Relaxed structures: Ibam Ba2ZnAs2(110) on R-3m NaHF2(01-12)

2 cells of Ba2ZnAs2(110) on 6 of NaHF2(01-12), with [001] along [2-1-10]; the film is strained by +2.7% and −1.3% in the plane and −0.2% along its normal. The learned potential PET-MAD placed the film on the substrate, for up to three pairs of terminations. DFT then relaxed up to 6 Å on each side of the interface, with the rest of the substrate held and the rest of the film rigid, and the same atoms of each slab alone.

The interface (32 As, 32 Ba, 84 F, 42 H, 42 Na and 16 Zn atoms), relaxed in r2SCAN+rVV10:
248
Lattice="6.7182 0 0 0 14.9027 0 0 0 56" pbc="T T F"
F 1.679 1.583 6.848
F 5.038 1.583 6.848
F 1.679 6.551 6.848
F 5.038 6.551 6.848
F 1.679 11.518 6.848
F 5.038 11.518 6.848
H 1.678 0.558 7.206
H 5.037 0.558 7.206
H 1.678 5.526 7.206
H 5.037 5.526 7.206
H 1.678 10.493 7.206
H 5.037 10.493 7.206
Na 3.358 2.957 7.286
Na 6.717 2.957 7.286
Na 3.358 7.924 7.286
Na 6.717 7.924 7.286
Na 3.358 12.892 7.286
Na 6.717 12.892 7.286
F 1.679 4.415 7.62
F 5.038 4.415 7.62
F 1.679 9.383 7.62
F 5.038 9.383 7.62
F 1.679 14.351 7.62
F 5.038 14.351 7.62
F 3.358 2.78 9.531
F 6.717 2.78 9.531
F 3.358 7.748 9.531
F 6.717 7.748 9.531
F 3.358 12.715 9.531
F 6.717 12.715 9.531
Na 1.677 4.23 9.926
Na 5.037 4.23 9.926
Na 1.677 9.197 9.926
Na 5.037 9.197 9.926
Na 1.677 14.165 9.926
Na 5.037 14.165 9.926
H 3.358 1.742 9.971
H 6.717 1.742 9.971
H 3.358 6.709 9.971
H 6.717 6.709 9.971
H 3.358 11.677 9.971
H 6.717 11.677 9.971
F 3.358 0.694 10.401
F 6.717 0.694 10.401
F 3.358 5.662 10.401
F 6.717 5.662 10.401
F 3.358 10.629 10.401
F 6.717 10.629 10.401
F 1.68 3.954 12.21
F 5.039 3.954 12.21
F 1.68 8.922 12.21
F 5.039 8.922 12.21
F 1.68 13.889 12.21
F 5.039 13.889 12.21
Na 0 0.425 12.654
Na 3.359 0.425 12.654
H 1.68 2.909 12.654
H 5.039 2.909 12.654
Na 0 5.392 12.654
Na 3.359 5.392 12.654
H 1.68 7.876 12.654
H 5.039 7.876 12.654
Na 0 10.36 12.654
Na 3.359 10.36 12.654
H 1.68 12.844 12.654
H 5.039 12.844 12.654
F 1.68 1.863 13.097
F 5.039 1.863 13.097
F 1.68 6.83 13.097
F 5.039 6.83 13.097
F 1.68 11.798 13.097
F 5.039 11.798 13.097
F 0 0.122 14.889
F 3.359 0.122 14.889
F 0 5.09 14.889
F 3.359 5.09 14.889
F 0 10.058 14.889
F 3.359 10.058 14.889
Na 1.68 1.56 15.332
Na 5.039 1.56 15.332
H 0 4.044 15.332
H 3.359 4.044 15.332
Na 1.68 6.528 15.332
Na 5.039 6.528 15.332
H 0 9.012 15.332
H 3.359 9.012 15.332
Na 1.68 11.496 15.332
Na 5.039 11.496 15.332
H 0 13.979 15.332
H 3.359 13.979 15.332
F 0 2.998 15.775
F 3.359 2.998 15.775
F 0 7.966 15.775
F 3.359 7.966 15.775
F 0 12.934 15.775
F 3.359 12.934 15.775
F 1.68 1.258 17.567
F 5.039 1.258 17.567
F 1.68 6.226 17.567
F 5.039 6.226 17.567
F 1.68 11.193 17.567
F 5.039 11.193 17.567
H 1.68 0.212 18.01
H 5.039 0.212 18.01
Na 0 2.696 18.01
Na 3.359 2.696 18.01
H 1.68 5.18 18.01
H 5.039 5.18 18.01
Na 0 7.664 18.01
Na 3.359 7.664 18.01
H 1.68 10.148 18.01
H 5.039 10.148 18.01
Na 0 12.631 18.01
Na 3.359 12.631 18.01
F 1.68 4.134 18.454
F 5.039 4.134 18.454
F 1.68 9.102 18.454
F 5.039 9.102 18.454
F 1.68 14.069 18.454
F 5.039 14.069 18.454
F 3.361 12.38 20.203
F 3.361 2.402 20.31
F 0.002 2.466 20.26
F 0.001 7.432 20.28
F 3.36 7.39 20.34
F 0.002 12.344 20.291
H 6.717 1.39 20.527
H 3.358 11.313 20.54
Na 1.68 3.878 20.736
Na 5.043 3.879 20.736
H 0.003 6.36 20.699
Na 1.716 13.762 20.687
Na 5.005 13.762 20.687
F 0.002 0.274 20.801
H 3.358 1.356 20.777
H 3.358 6.34 20.762
Na 1.65 8.848 20.77
Na 5.07 8.848 20.77
H 6.717 11.293 20.83
F 3.36 10.255 20.946
F 0.003 5.331 21.125
F 3.361 0.328 21.235
F 3.361 5.273 21.156
F 0.001 10.319 21.326
Na 0.003 14.833 22.911
F 1.554 3.689 23.045
F 5.172 3.69 23.047
F 1.713 13.446 23.007
F 5.011 13.446 23.008
F 1.813 8.857 23.145
F 4.91 8.859 23.146
Na 3.361 10.477 23.111
H 1.496 2.573 23.306
H 5.231 2.574 23.307
H 1.809 7.696 23.283
H 4.915 7.694 23.276
Na 0.005 5.399 23.409
F 1.437 1.475 23.544
F 5.287 1.475 23.544
Na 3.363 4.927 23.451
F 1.889 6.612 23.454
F 4.838 6.61 23.453
Na 3.362 0.197 23.592
H 1.759 12.524 23.704
H 4.963 12.525 23.704
Na 0.003 10.068 24.281
F 1.87 11.592 24.323
F 4.854 11.592 24.323
Ba 3.364 7.912 25.674
Ba 0.002 0.846 25.953
As 0.004 7.92 26.408
As 3.363 0.533 26.518
Ba 3.363 12.203 26.868
Ba 0.004 4.843 27.547
As 0.004 12.984 27.612
As 3.363 5.515 27.716
Zn 1.681 7.435 28.311
Zn 5.046 7.435 28.311
Zn 1.76 14.672 28.352
Zn 4.965 14.67 28.352
As 3.363 9.328 28.76
As 0.004 1.805 28.943
Ba 0.004 10.063 29.146
Ba 3.364 2.479 29.215
As 0.004 6.759 30.182
As 3.362 14.111 30.223
Ba 3.363 6.634 30.99
Ba 0.004 14.086 30.99
Ba 0.005 3.711 31.691
Ba 3.364 11.162 31.691
As 3.364 3.625 32.512
As 0.005 11.076 32.512
Ba 3.363 0.39 33.385
Ba 0.004 7.841 33.385
As 0.003 1.137 33.813
As 3.362 8.588 33.813
Zn 1.692 2.997 34.395
Zn 5.034 2.999 34.397
Zn 5.051 10.448 34.395
Zn 1.675 10.45 34.397
As 0.007 4.857 34.977
As 3.366 12.309 34.977
Ba 3.364 5.606 35.409
Ba 0.005 13.057 35.409
As 3.362 2.371 36.281
As 0.003 9.822 36.281
Ba 0.004 2.279 37.1
Ba 3.363 9.73 37.1
Ba 0.005 6.807 37.801
Ba 3.364 14.259 37.801
As 3.364 6.721 38.623
As 0.005 14.172 38.623
Ba 3.363 3.486 39.496
Ba 0.004 10.938 39.496
As 0.003 4.233 39.924
As 3.362 11.684 39.924
Zn 1.692 6.093 40.505
Zn 5.034 6.095 40.507
Zn 1.675 13.546 40.507
Zn 5.051 13.545 40.505
As 3.366 0.502 41.087
As 0.007 7.953 41.087
Ba 0.005 1.251 41.519
Ba 3.364 8.702 41.519
As 3.362 5.467 42.391
As 0.003 12.918 42.391
Ba 0.004 5.375 43.211
Ba 3.363 12.827 43.211
Ba 3.364 2.452 43.912
Ba 0.005 9.903 43.912
As 0.003 2.384 44.708
As 3.362 9.835 44.708
Ba 3.362 6.504 45.698
Ba 0.003 13.955 45.698
As 0.003 7.257 46.072
As 3.362 14.708 46.072
Zn 1.629 1.689 46.541
Zn 5.094 1.689 46.544
Zn 1.735 9.14 46.544
Zn 4.988 9.141 46.541
As 3.363 3.528 47.159
As 0.004 10.98 47.159
Ba 0.003 4.242 47.58
Ba 3.362 11.693 47.58
As 0.004 1.095 48.443
As 3.363 8.546 48.443
Ba 3.358 1.1 49.109
Ba 6.717 8.551 49.109

The strained slab of Ibam Ba2ZnAs2(110) alone (32 As, 32 Ba and 16 Zn atoms), relaxed in r2SCAN+rVV10:
80
Lattice="6.7182 0 0 0 14.9027 0 0 0 38.4" pbc="T T F"
Ba 0.006 0.528 7.546
Ba 3.365 7.979 7.546
As 3.368 0.52 8.203
As 0.009 7.971 8.203
Ba 0.007 4.827 9.079
Ba 3.366 12.278 9.079
As 3.367 5.528 9.491
As 0.008 12.979 9.491
Zn 1.648 7.365 10.098
Zn 5.087 7.367 10.097
Zn 1.728 14.818 10.097
Zn 5.007 14.816 10.098
As 0.008 1.825 10.576
As 3.367 9.276 10.576
Ba 3.368 2.543 10.922
Ba 0.009 9.995 10.922
As 0.008 6.692 11.95
As 3.367 14.143 11.95
Ba 3.368 6.614 12.739
Ba 0.009 14.066 12.739
Ba 0.01 3.691 13.44
Ba 3.369 11.142 13.44
As 3.37 3.604 14.261
As 0.01 11.056 14.261
Ba 3.368 0.37 15.134
Ba 0.009 7.821 15.134
As 0.008 1.117 15.562
As 3.367 8.568 15.562
Zn 1.697 2.977 16.144
Zn 5.04 2.979 16.146
Zn 1.681 10.43 16.146
Zn 5.056 10.428 16.144
As 0.013 4.837 16.725
As 3.372 12.289 16.725
Ba 3.37 5.586 17.157
Ba 0.011 13.037 17.157
As 3.367 2.35 18.029
As 0.008 9.802 18.029
Ba 0.009 2.259 18.849
Ba 3.368 9.71 18.849
Ba 0.01 6.787 19.55
Ba 3.369 14.239 19.55
As 3.37 6.701 20.372
As 0.01 14.152 20.372
Ba 3.368 3.466 21.244
Ba 0.009 10.917 21.244
As 0.008 4.213 21.673
As 3.367 11.664 21.673
Zn 1.697 6.073 22.254
Zn 5.04 6.075 22.256
Zn 1.681 13.526 22.256
Zn 5.056 13.524 22.254
As 3.372 0.482 22.836
As 0.013 7.933 22.836
Ba 0.011 1.231 23.268
Ba 3.37 8.682 23.268
As 3.367 5.447 24.14
As 0.008 12.898 24.14
Ba 0.009 5.355 24.96
Ba 3.368 12.806 24.96
Ba 3.369 2.432 25.661
Ba 0.01 9.883 25.661
As 0.009 2.364 26.457
As 3.368 9.815 26.457
Ba 3.368 6.483 27.447
Ba 0.009 13.935 27.447
As 0.008 7.237 27.821
As 3.367 14.688 27.821
Zn 1.634 1.669 28.29
Zn 5.099 1.669 28.293
Zn 1.74 9.12 28.293
Zn 4.993 9.121 28.29
As 3.368 3.508 28.908
As 0.009 10.96 28.908
Ba 0.009 4.221 29.329
Ba 3.368 11.673 29.329
As 0.009 1.075 30.192
As 3.368 8.526 30.192
Ba 3.363 1.08 30.858
Ba 0.004 8.531 30.858
